Relaxed structures from a DFT study of HCO adsorbed on Ni/Si-terminated NiSi(010) (axes b < a < c)

They can include metastable forms and reference structures, such as a clean host or a free molecule. Learned potentials proposed many of the starting structures, and made any amorphous part.

A slab (CHNi40OSi40), relaxed in rev-vdW-DF2 with the first 32 atoms held:
83
Lattice="11.2008 0 0 -5.6004 10.3126 0 0 0 22.5" pbc="T T F"
Ni 1.742 0.04 6
Ni 7.342 0.04 6
Si -0.473 0.931 6
Si 5.128 0.931 6
Ni 1.058 2.618 6
Ni 6.659 2.618 6
Si 3.273 3.509 6
Si 8.873 3.509 6
Ni 1.742 5.196 6
Ni 7.343 5.196 6
Si -0.473 6.087 6
Si 5.128 6.087 6
Ni 1.058 7.774 6
Ni 6.659 7.774 6
Si -2.328 8.666 6
Si 3.273 8.666 6
Si 2.328 1.647 7.682
Si 7.928 1.647 7.682
Ni -1.058 2.538 7.682
Ni 4.542 2.538 7.682
Si 0.473 4.225 7.682
Si 6.073 4.225 7.682
Ni -1.742 5.117 7.682
Ni 3.858 5.117 7.682
Si -3.273 6.803 7.682
Si 2.328 6.803 7.682
Ni -1.058 7.695 7.682
Ni 4.542 7.695 7.682
Si 0.473 9.382 7.682
Si 6.073 9.382 7.682
Ni -1.742 10.273 7.682
Ni 3.858 10.273 7.682
Si -0.454 0.944 9.348
Ni 6.649 2.629 9.345
Si 3.269 3.532 9.342
Si 8.849 3.525 9.328
Si -0.479 6.102 9.345
Ni 1.056 7.777 9.339
Ni 6.645 7.783 9.345
Si -2.343 8.683 9.35
Si 3.262 8.672 9.343
Ni 7.34 0.05 9.381
Ni 1.753 0.057 9.367
Si 5.135 0.916 9.351
Ni 1.077 2.637 9.401
Ni 1.746 5.204 9.368
Ni 7.329 5.208 9.358
Si 5.125 6.069 9.371
Si 7.94 1.681 11.033
Ni 4.533 2.525 10.958
Ni -1.085 2.558 10.985
Si 0.406 4.276 11.015
Ni -1.761 5.136 11.016
Si -3.296 6.803 11.037
Si 2.347 6.785 11.03
Ni -1.097 7.701 11.011
Ni 4.529 7.686 11.004
Si 0.451 9.348 11.017
Si 6.05 9.372 11.023
Ni 3.87 10.283 11.008
Si 2.377 1.64 11.067
Si 6.083 4.191 11.069
Ni 3.892 5.092 11.111
Ni -1.709 10.282 11.089
Ni 7.359 0.052 12.484
Ni 1.017 2.688 12.478
Ni 1.716 0.064 12.56
Si -0.395 0.938 12.615
Ni 6.667 2.645 12.642
Ni 1.688 5.245 12.564
Ni 7.346 5.244 12.603
Ni 1.06 7.792 12.556
Ni 6.643 7.821 12.587
Si 3.2 8.631 12.644
Si 5.24 0.857 12.747
Si 3.153 3.5 12.682
Si 8.79 3.486 12.661
Si -0.448 6.089 12.685
Si 5.218 6.092 12.677
Si -2.43 8.629 12.668
C 5.106 2.218 14.002
O 4.019 3.064 14.066
H 5.582 2.125 14.988

A slab (CHNi40OSi40), relaxed in rev-vdW-DF2 with the first 32 atoms held:
83
Lattice="11.2008 0 0 -5.6004 10.3126 0 0 0 22.5" pbc="T T F"
Ni 1.742 0.04 6
Ni 7.342 0.04 6
Si -0.473 0.931 6
Si 5.128 0.931 6
Ni 1.058 2.618 6
Ni 6.659 2.618 6
Si 3.273 3.509 6
Si 8.873 3.509 6
Ni 1.742 5.196 6
Ni 7.343 5.196 6
Si -0.473 6.087 6
Si 5.128 6.087 6
Ni 1.058 7.774 6
Ni 6.659 7.774 6
Si -2.328 8.666 6
Si 3.273 8.666 6
Si 2.328 1.647 7.682
Si 7.928 1.647 7.682
Ni -1.058 2.538 7.682
Ni 4.542 2.538 7.682
Si 0.473 4.225 7.682
Si 6.073 4.225 7.682
Ni -1.742 5.117 7.682
Ni 3.858 5.117 7.682
Si -3.273 6.803 7.682
Si 2.328 6.803 7.682
Ni -1.058 7.695 7.682
Ni 4.542 7.695 7.682
Si 0.473 9.382 7.682
Si 6.073 9.382 7.682
Ni -1.742 10.273 7.682
Ni 3.858 10.273 7.682
Ni 7.347 0.057 9.34
Si -0.478 0.926 9.348
Ni 1.051 2.616 9.325
Si 3.262 3.525 9.347
Si 8.852 3.516 9.344
Si -0.448 6.069 9.337
Si -2.345 8.683 9.331
Si 3.268 8.68 9.348
Ni 1.739 0.048 9.367
Si 5.129 0.935 9.353
Ni 6.648 2.633 9.35
Ni 1.745 5.21 9.39
Ni 7.345 5.212 9.372
Si 5.128 6.107 9.368
Ni 1.062 7.788 9.353
Ni 6.668 7.789 9.406
Ni -1.054 7.688 10.906
Si 2.33 1.647 11.026
Si 7.912 1.629 11.043
Ni -1.089 2.515 10.996
Ni 4.513 2.543 11.008
Si 0.456 4.157 11.007
Si 6.045 4.217 11.032
Ni -1.698 5.107 11.048
Ni 3.863 5.141 11.049
Si 0.46 9.402 11.007
Si 6.035 9.417 11.046
Ni -1.721 10.27 11.05
Ni 3.853 10.277 11.047
Si -3.186 6.81 11.059
Si 2.31 6.837 11.068
Ni 4.506 7.723 11.053
Ni 1.715 5.204 12.51
Ni 7.345 5.22 12.539
Ni 6.714 7.851 12.51
Ni 1.75 0.084 12.576
Ni 7.279 0.09 12.598
Ni 1.064 2.639 12.589
Ni 6.636 2.647 12.575
Si 8.772 3.459 12.635
Si 5.26 6.118 12.617
Ni 0.895 7.824 12.603
Si -0.402 0.918 12.69
Si 5.147 0.942 12.688
Si 3.194 3.484 12.668
Si 3.082 8.647 12.663
Si -2.315 8.68 12.719
Si -0.403 5.958 12.751
C -0.912 7.863 13.739
O -1.25 6.498 14.109
H -0.452 8.402 14.585

A slab (CHNi40OSi40), relaxed in rev-vdW-DF2 with the first 32 atoms held:
83
Lattice="11.2008 0 0 -5.6004 10.3126 0 0 0 22.5" pbc="T T F"
Ni 1.742 0.04 6
Ni 7.342 0.04 6
Si -0.473 0.931 6
Si 5.128 0.931 6
Ni 1.058 2.618 6
Ni 6.659 2.618 6
Si 3.273 3.509 6
Si 8.873 3.509 6
Ni 1.742 5.196 6
Ni 7.343 5.196 6
Si -0.473 6.087 6
Si 5.128 6.087 6
Ni 1.058 7.774 6
Ni 6.659 7.774 6
Si -2.328 8.666 6
Si 3.273 8.666 6
Si 2.328 1.647 7.682
Si 7.928 1.647 7.682
Ni -1.058 2.538 7.682
Ni 4.542 2.538 7.682
Si 0.473 4.225 7.682
Si 6.073 4.225 7.682
Ni -1.742 5.117 7.682
Ni 3.858 5.117 7.682
Si -3.273 6.803 7.682
Si 2.328 6.803 7.682
Ni -1.058 7.695 7.682
Ni 4.542 7.695 7.682
Si 0.473 9.382 7.682
Si 6.073 9.382 7.682
Ni -1.742 10.273 7.682
Ni 3.858 10.273 7.682
Si -0.45 0.931 9.341
Si 8.862 3.524 9.338
Ni 7.337 5.212 9.346
Si -0.455 6.101 9.33
Ni 1.055 7.79 9.339
Ni 6.647 7.781 9.348
Ni 1.748 0.047 9.366
Ni 7.335 0.043 9.39
Si 5.128 0.937 9.362
Ni 1.074 2.631 9.376
Ni 6.655 2.63 9.367
Si 3.278 3.522 9.356
Ni 1.758 5.206 9.365
Si 5.115 6.093 9.364
Si -2.335 8.68 9.353
Si 3.26 8.659 9.353
Si 2.36 1.648 11.046
Si 8.001 1.663 11.005
Ni -1.039 2.544 10.981
Ni 4.529 2.558 11.041
Si 6.065 4.241 11.03
Si 0.449 4.253 11.026
Ni -1.726 5.138 10.983
Si -3.271 6.807 11.025
Si 2.312 6.799 11.042
Ni -1.083 7.688 11.009
Si 6.036 9.352 11.024
Ni 3.863 10.258 11.008
Ni 3.882 5.129 11.089
Ni 4.501 7.678 11.057
Si 0.443 9.352 11.052
Ni -1.714 10.284 11.073
Ni 1.699 0.058 12.536
Ni 7.318 0.106 12.528
Ni 1.031 2.647 12.544
Ni 6.764 2.693 12.504
Si -0.42 0.901 12.642
Ni 1.7 5.228 12.579
Ni 7.377 5.222 12.563
Ni 1.037 7.792 12.59
Ni 6.664 7.807 12.581
Si -2.423 8.645 12.639
Si 5.22 1.041 12.669
Si 3.192 3.516 12.708
Si 8.89 3.513 12.674
Si -0.443 6.056 12.697
Si 5.249 6.069 12.694
Si 3.155 8.663 12.679
O 4.305 1.375 14.161
C 3.507 2.42 14.184
H 2.992 2.552 15.147
